Relaxed structures from a DFT study of interstitial H in amorphous In-Ga oxide (In:Ga = 3:1)

They can include metastable forms and reference structures, such as a clean host or a free molecule. Learned potentials proposed many of the starting structures, and made any amorphous part.

A periodic cell (Ga18HIn54O108, charge -1), relaxed in HSE06:
181
Lattice="13.272 0 0 0 13.272 0 0 0 13.272" pbc="T T T"
O 8.678 7.337 0.036
O 5.873 2.395 0.168
O 8.566 4.786 0.248
O 5.162 12.925 0.216
O 9.074 9.864 0.331
O 0.093 12.043 0.268
O 3.3 2.289 0.441
O 3.708 5.181 0.365
O 1.162 6.871 0.437
O 11.467 2.67 0.472
O 3.568 10.523 0.716
In 12.269 0.547 0.831
O 5.89 7.254 0.804
In 9.534 11.746 0.998
Ga 7.411 6.123 1.101
Ga 12.646 10.592 1.071
In 6.974 0.83 1.241
In 12.796 4.094 1.218
O 11.342 5.633 1.209
In 12.584 7.418 1.31
O 6.306 10.371 1.261
In 4.722 3.688 1.466
In 9.721 2.787 1.557
Ga 9.111 8.573 1.644
O 1.552 3.987 1.656
In 4.92 8.926 1.932
O 0.232 9.229 1.891
In 2.05 1.88 2.025
O 6.467 4.691 1.975
In 4.218 12.117 1.95
In 2.326 6.008 2.059
O 11.238 11.124 2.137
O 10.763 7.96 2.226
O 0.3 0.824 2.494
O 10.723 1.065 2.527
O 8.396 6.884 2.556
O 3.144 7.971 2.57
O 8.067 1.973 2.676
Ga 10.184 6.087 2.662
O 8.404 12.33 2.661
O 5.778 0.114 2.821
O 9.413 4.379 2.899
O 2.936 0.122 3.06
O 3.758 2.806 3.082
O 0.486 6.619 3.114
O 12.288 3.656 3.15
O 8.294 9.38 3.176
In 6.952 11.012 3.306
O 3.807 5.409 3.477
O 4.865 10.741 3.462
In 7.53 3.836 3.571
In 1.426 8.735 3.648
O 5.87 8.002 3.67
In 12.188 1.786 3.94
O 2.015 10.777 3.861
In 9.162 0.471 3.973
In 11.307 10.426 4.045
Ga 7.659 7.865 4.148
In 1.115 12.721 4.059
In 4.792 1.331 4.197
In 12.9 5.098 4.44
O 10.892 6.117 4.428
Ga 3.473 3.981 4.655
In 4.383 7.021 4.694
O 6.043 3.084 4.772
O 12.586 11.92 4.861
O 1.59 4.338 4.968
O 13 9.221 4.976
O 0.537 1.173 5.082
O 7.92 6.119 5.142
In 3.632 11.345 5.102
O 10.257 9.088 5.165
O 9.9 11.722 5.248
O 10.788 0.999 5.264
O 2.545 7.737 5.431
O 7.888 0.959 5.516
O 3.377 2.344 5.619
O 9.127 3.601 5.63
Ga 9.6 5.347 5.557
O 7.152 11.065 5.601
O 4.73 13.085 5.655
In 11.577 7.758 5.945
O 7.822 8.606 5.917
O 12.27 3.491 5.986
Ga 8.95 10.197 5.998
O 3.898 5.2 6.17
O 13.077 6.322 6.211
Ga 0.28 10.586 6.222
O 1.717 11.872 6.208
Ga 11.292 12.621 6.209
In 1.115 2.65 6.314
In 7.327 2.851 6.537
In 1.884 5.881 6.473
O 5.46 7.427 6.535
O 4.237 10.043 6.518
In 6.686 12.931 6.483
Ga 7.051 6.497 6.795
In 10.48 2.337 6.909
In 6.169 9.437 6.86
O 10.39 6.083 7.064
O 6.58 4.722 7.306
O 12.101 11.199 7.257
In 4.015 1.473 7.438
In 2.963 8.729 7.403
O 1.034 9.478 7.548
O 6.074 1.542 7.601
O 11.17 0.473 7.719
O 1.099 4.248 7.75
In 12.306 4.903 7.702
Ga 4.794 4.766 7.778
O 9.269 10.353 7.833
O 1.873 1.42 7.918
O 11.366 8.458 7.969
O 8.693 2.356 8.149
O 1.995 6.994 8.202
In 1.818 12.615 8.153
O 3.918 3.32 8.435
O 7.801 7.07 8.369
O 3.869 12.843 8.352
O 11.1 3.507 8.522
Ga 11.106 10.248 8.509
O 7.106 12.565 8.485
O 6.089 10.149 8.827
In 9.866 7.079 8.903
In 0.171 8.11 8.886
O 4.906 5.892 9.237
O 12.296 6.326 9.286
In 7.301 1.317 9.434
In 2.049 3.275 9.394
O 3.776 8.628 9.354
H 1.311 11.55 9.367
In 8.5 11.392 9.526
In 5.285 12.068 9.547
In 11.127 0.165 9.733
In 9.63 3.6 9.923
O 10.586 11.421 9.854
In 3.095 6.703 10.015
In 6.849 6.106 10.057
O 12.459 9.588 10.088
O 0.335 2.39 10.22
Ga 5.297 9.159 10.196
O 8.786 0.091 10.424
O 8.965 5.708 10.381
O 7.675 3.115 10.512
O 9.819 8.477 10.583
O 12.976 12.955 10.631
O 5.754 0.497 10.689
O 2.093 4.973 10.707
O 1.1 7.53 10.757
O 10.58 1.772 10.96
O 6.475 7.998 10.992
O 2.94 2.316 11.133
In 13.149 5.839 11.146
O 7.559 10.628 11.198
In 1.308 0.858 11.331
O 11.14 4.523 11.29
O 4.796 10.743 11.253
Ga 11.432 8.749 11.417
In 13.16 11.146 11.492
In 12.244 2.791 11.732
O 1.744 10.196 11.829
O 2.898 12.885 11.791
O 6.126 5.293 11.923
O 3.768 7.51 11.928
In 8.207 8.808 11.909
Ga 9.287 0.668 12.118
In 4.415 1.162 12.179
O 11.789 7.152 12.277
Ga 3.227 11.172 12.304
In 7.277 3.556 12.452
O 0.261 4.386 12.541
In 10.041 5.853 12.454
In 1.932 8.301 12.518
In 2.293 3.841 12.579
O 11.984 9.893 12.728
In 6.416 11.42 12.735
Ga 4.92 6.39 12.786
O 0.463 1.656 13.028
O 10.635 13.019 13.037
O 8.602 2.014 13.187
O 7.96 12.77 13.2

A periodic cell (Ga18HIn54O108, charge -1), relaxed in r2SCAN:
181
Lattice="13.272 0 0 0 13.272 0 0 0 13.272" pbc="T T T"
O 8.681 7.403 0.056
O 5.875 2.388 0.217
O 5.216 12.901 0.246
O 8.554 4.817 0.274
O 3.28 2.288 0.429
O 3.681 5.179 0.4
O 8.731 9.975 0.408
O 11.467 2.734 0.508
O 1.122 6.875 0.522
O 3.372 10.434 0.741
In 12.203 0.48 0.821
O 5.887 7.269 0.834
Ga 12.945 10.636 0.961
In 9.595 11.773 0.969
Ga 7.415 6.146 1.126
In 12.754 4.229 1.216
In 6.902 0.76 1.283
O 11.326 5.826 1.287
In 12.571 7.629 1.28
O 6.095 10.49 1.331
In 9.668 2.729 1.508
In 4.716 3.707 1.514
O 1.513 3.959 1.639
Ga 9.064 8.633 1.651
O 11.482 11.355 1.875
In 4.235 11.986 1.945
In 2.041 1.842 2.033
O 6.473 4.719 2.016
In 4.919 8.873 2.015
In 2.297 5.985 2.096
O 10.838 8.452 2.197
O 0.095 9.467 2.347
O 0.294 0.719 2.415
O 10.689 1.01 2.439
O 8.018 1.926 2.644
O 8.5 6.888 2.565
Ga 10.13 5.933 2.689
O 3.166 7.911 2.672
O 8.446 12.265 2.664
O 9.397 4.266 2.925
O 5.791 13.248 2.931
O 2.94 0.06 3.058
O 3.727 2.749 3.086
O 12.245 3.713 3.135
O 0.484 6.664 3.176
O 8.207 9.367 3.185
In 6.911 11.045 3.354
O 3.811 5.342 3.496
In 7.489 3.767 3.597
In 11.63 10.096 3.628
O 4.817 10.649 3.551
O 5.901 7.914 3.701
In 12.159 1.791 3.818
In 1.501 8.663 3.804
In 9.14 0.397 4.003
O 2.021 10.739 3.976
In 1.08 12.665 4.052
In 4.725 1.254 4.221
Ga 7.68 7.887 4.221
O 10.829 6.169 4.415
In 12.887 5.132 4.457
Ga 3.49 3.926 4.699
In 4.398 6.958 4.734
O 12.517 11.799 4.743
O 5.919 3.107 4.775
O 0.503 1.18 4.978
O 1.581 4.332 4.985
O 13.117 9.107 5.143
O 10.398 9.307 5.1
O 10.765 1.069 5.168
O 7.865 6.135 5.173
In 3.627 11.325 5.181
O 7.767 1.031 5.433
O 2.58 7.715 5.525
O 9.725 11.97 5.456
O 3.306 2.285 5.637
O 9.055 3.642 5.628
Ga 9.55 5.386 5.574
O 7.114 11.067 5.601
O 4.664 13.081 5.78
O 12.226 3.545 5.957
In 11.527 7.813 5.965
O 7.964 8.669 5.954
Ga 9.043 10.302 5.996
Ga 11.343 12.638 6.102
O 3.886 5.156 6.223
O 13.05 6.343 6.236
Ga 0.277 10.559 6.246
O 1.641 11.913 6.248
In 1.042 2.627 6.285
In 7.258 2.838 6.539
In 1.864 5.853 6.518
O 5.482 7.436 6.548
In 6.708 12.931 6.481
O 4.267 10.044 6.599
In 10.467 2.369 6.838
Ga 6.992 6.421 6.85
In 6.236 9.434 6.881
O 10.355 6.151 7.051
O 12.19 11.309 7.28
O 6.52 4.665 7.368
O 11.534 0.638 7.523
In 3.911 1.327 7.463
In 2.982 8.739 7.485
O 5.984 1.528 7.599
In 12.258 4.933 7.694
O 1.029 4.206 7.787
O 1.119 9.705 7.778
O 1.749 1.389 7.91
Ga 4.723 4.649 7.851
O 9.336 10.414 7.891
O 11.428 8.567 7.95
O 8.67 2.306 8.115
O 1.916 7.015 8.221
In 1.581 12.56 8.203
O 7.76 7.029 8.39
O 3.829 3.2 8.464
O 11.07 3.505 8.505
Ga 11.156 10.381 8.534
O 7.059 12.552 8.477
O 3.62 12.726 8.537
O 6.048 10.114 8.847
In 9.857 7.106 8.914
In 0.126 8.134 8.892
O 4.837 5.798 9.29
O 12.172 6.358 9.271
In 7.163 1.377 9.429
In 1.917 3.13 9.388
O 3.797 8.531 9.4
In 11.733 0.434 9.536
In 8.643 11.598 9.536
In 5.266 12.023 9.548
O 10.777 11.805 9.733
In 9.575 3.558 9.892
O 0.427 12.555 9.971
In 6.81 6.032 10.078
In 3.019 6.646 10.058
O 12.369 9.617 10.126
O 0.075 1.983 10.164
Ga 5.306 9.111 10.218
O 7.554 3.232 10.441
O 8.936 5.692 10.401
O 8.483 0.171 10.51
O 9.79 8.479 10.49
O 5.574 0.559 10.606
O 1.983 4.878 10.663
O 10.598 1.69 10.833
O 1.034 7.489 10.751
O 6.462 7.951 11.035
O 2.775 2.252 11.141
In 13.018 5.857 11.143
O 7.673 10.678 11.138
O 11.099 4.492 11.281
O 4.936 10.709 11.321
In 0.178 10.933 11.316
In 1.332 0.694 11.413
O 2.071 10.116 11.427
Ga 11.317 8.886 11.553
In 12.179 2.762 11.774
In 8.222 8.825 11.844
O 2.957 12.834 11.938
Ga 9.318 0.683 12.025
O 6.089 5.286 11.982
O 3.68 7.463 11.971
In 4.402 1.149 12.222
O 11.653 7.181 12.235
Ga 3.346 11.092 12.297
In 9.955 5.888 12.384
H 10.764 10.095 12.368
In 7.26 3.56 12.454
O 0.205 4.372 12.516
In 1.819 8.346 12.518
In 2.258 3.852 12.591
Ga 4.888 6.409 12.819
In 6.57 11.381 12.763
O 13.104 9.3 12.938
O 10.66 13.02 12.909
O 0.37 1.583 12.975
O 8.674 2.09 13.043
O 0.131 12.034 13.13
O 8.005 12.827 13.243

A periodic cell (Ga18HIn54O108, charge -1), relaxed in HSE06:
181
Lattice="13.272 0 0 0 13.272 0 0 0 13.272" pbc="T T T"
O 8.681 7.421 0.049
O 7.989 12.822 0
O 5.863 2.394 0.187
O 8.523 4.851 0.229
O 5.208 12.903 0.226
O 3.262 2.278 0.422
O 3.679 5.161 0.405
O 8.761 9.974 0.417
O 11.476 2.733 0.509
O 1.12 6.869 0.557
In 12.216 0.444 0.821
O 5.87 7.251 0.837
O 3.41 10.488 0.768
Ga 12.895 10.589 0.957
In 9.581 11.773 0.994
Ga 7.409 6.149 1.124
In 12.753 4.22 1.208
In 6.882 0.78 1.256
O 11.367 5.828 1.328
O 6.119 10.473 1.327
In 12.599 7.612 1.373
In 9.69 2.661 1.504
In 4.714 3.69 1.488
O 1.507 3.961 1.625
Ga 9.09 8.618 1.647
O 11.466 11.336 1.889
In 2.052 1.855 2.049
O 6.468 4.694 2
In 4.92 8.884 2.014
In 4.25 12.023 1.957
In 2.298 5.991 2.111
O 10.857 8.471 2.207
O 0.311 0.723 2.403
O 10.713 0.986 2.447
O 0.104 9.476 2.373
O 8.036 1.883 2.625
O 8.512 6.862 2.551
Ga 10.124 5.886 2.686
O 3.163 7.936 2.671
O 8.459 12.234 2.705
O 5.767 0.041 2.894
O 9.392 4.219 2.877
O 2.936 0.078 3.065
O 3.73 2.78 3.08
O 12.284 3.695 3.139
O 0.498 6.668 3.201
O 8.21 9.335 3.176
In 6.932 11.011 3.352
In 7.498 3.718 3.547
O 3.784 5.374 3.521
O 4.843 10.69 3.549
In 11.642 10.106 3.65
O 5.89 7.924 3.703
In 12.172 1.777 3.808
In 1.519 8.689 3.821
In 9.152 0.375 4.018
O 2.039 10.76 4.012
In 1.09 12.673 4.062
In 4.728 1.282 4.218
Ga 7.671 7.887 4.227
O 10.826 6.139 4.407
In 12.878 5.128 4.458
Ga 3.46 3.95 4.702
In 4.391 6.979 4.742
O 12.529 11.815 4.744
O 5.972 3.079 4.756
O 0.527 1.2 4.96
O 1.568 4.338 5.004
O 10.418 9.309 5.119
O 10.779 1.071 5.163
O 7.883 6.171 5.189
O 13.129 9.122 5.155
In 3.653 11.341 5.186
O 7.802 1.022 5.449
O 2.579 7.719 5.533
O 9.74 11.965 5.465
O 3.333 2.305 5.628
O 9.069 3.66 5.639
Ga 9.551 5.403 5.588
O 7.106 11.089 5.603
O 4.678 13.096 5.764
O 7.949 8.708 5.947
O 12.236 3.546 5.97
In 11.542 7.824 5.984
Ga 9.051 10.306 6.011
Ga 11.354 12.637 6.104
O 3.869 5.167 6.231
O 13.042 6.338 6.229
In 1.025 2.64 6.288
Ga 0.288 10.557 6.277
O 1.637 11.91 6.286
In 7.277 2.838 6.528
In 1.854 5.864 6.523
O 5.493 7.448 6.533
In 6.714 12.944 6.481
O 4.252 10.021 6.574
In 10.465 2.367 6.831
Ga 6.983 6.42 6.848
In 6.225 9.451 6.87
O 10.359 6.184 7.051
O 6.51 4.663 7.331
O 12.18 11.302 7.277
O 11.53 0.64 7.524
In 3.929 1.36 7.453
In 2.974 8.742 7.498
O 5.996 1.537 7.592
In 12.258 4.932 7.69
O 1.024 4.21 7.792
Ga 4.727 4.659 7.843
O 1.108 9.666 7.786
O 1.766 1.419 7.895
O 9.335 10.424 7.905
O 11.433 8.569 7.968
O 8.669 2.298 8.107
O 1.922 7.013 8.226
In 1.606 12.612 8.206
O 7.755 7.027 8.383
O 3.835 3.213 8.463
O 11.037 3.53 8.479
Ga 11.153 10.383 8.538
O 7.063 12.559 8.477
O 3.638 12.762 8.519
O 6.009 10.14 8.826
In 9.84 7.114 8.909
In 0.121 8.12 8.907
O 4.848 5.814 9.272
O 12.182 6.342 9.262
In 7.171 1.372 9.424
In 1.93 3.146 9.386
O 3.794 8.528 9.406
In 11.738 0.428 9.527
In 8.643 11.609 9.546
In 5.266 12.048 9.543
O 10.778 11.81 9.728
In 9.575 3.548 9.883
O 0.446 12.545 9.96
O 0.07 1.981 10.147
In 6.798 6.087 10.083
In 3.027 6.638 10.054
O 12.381 9.611 10.147
Ga 5.299 9.14 10.211
O 8.917 5.691 10.375
O 8.469 0.165 10.526
O 7.588 3.193 10.455
O 9.786 8.468 10.492
O 5.564 0.577 10.592
O 2.025 4.866 10.669
O 10.607 1.664 10.826
O 1.016 7.447 10.751
O 6.472 7.994 11.023
O 2.764 2.249 11.138
In 12.978 5.837 11.14
O 7.665 10.69 11.145
O 11.069 4.462 11.282
O 4.922 10.73 11.311
In 0.185 10.927 11.317
In 1.328 0.704 11.386
O 2.056 10.095 11.497
Ga 11.327 8.861 11.563
In 12.168 2.743 11.77
In 8.239 8.852 11.85
O 2.935 12.83 11.921
Ga 9.314 0.685 12.03
O 6.072 5.29 11.952
O 3.652 7.431 11.976
In 4.382 1.137 12.207
O 11.618 7.135 12.194
In 9.912 5.895 12.334
Ga 3.343 11.098 12.318
In 7.256 3.567 12.44
H 10.758 10.081 12.362
O 0.201 4.353 12.494
In 1.78 8.297 12.506
In 2.256 3.855 12.587
Ga 4.875 6.393 12.821
In 6.561 11.387 12.769
O 0.319 1.532 12.93
O 8.665 2.093 13.045
O 13.071 9.24 12.962
O 10.632 13.03 12.951
O 0.088 11.981 13.129
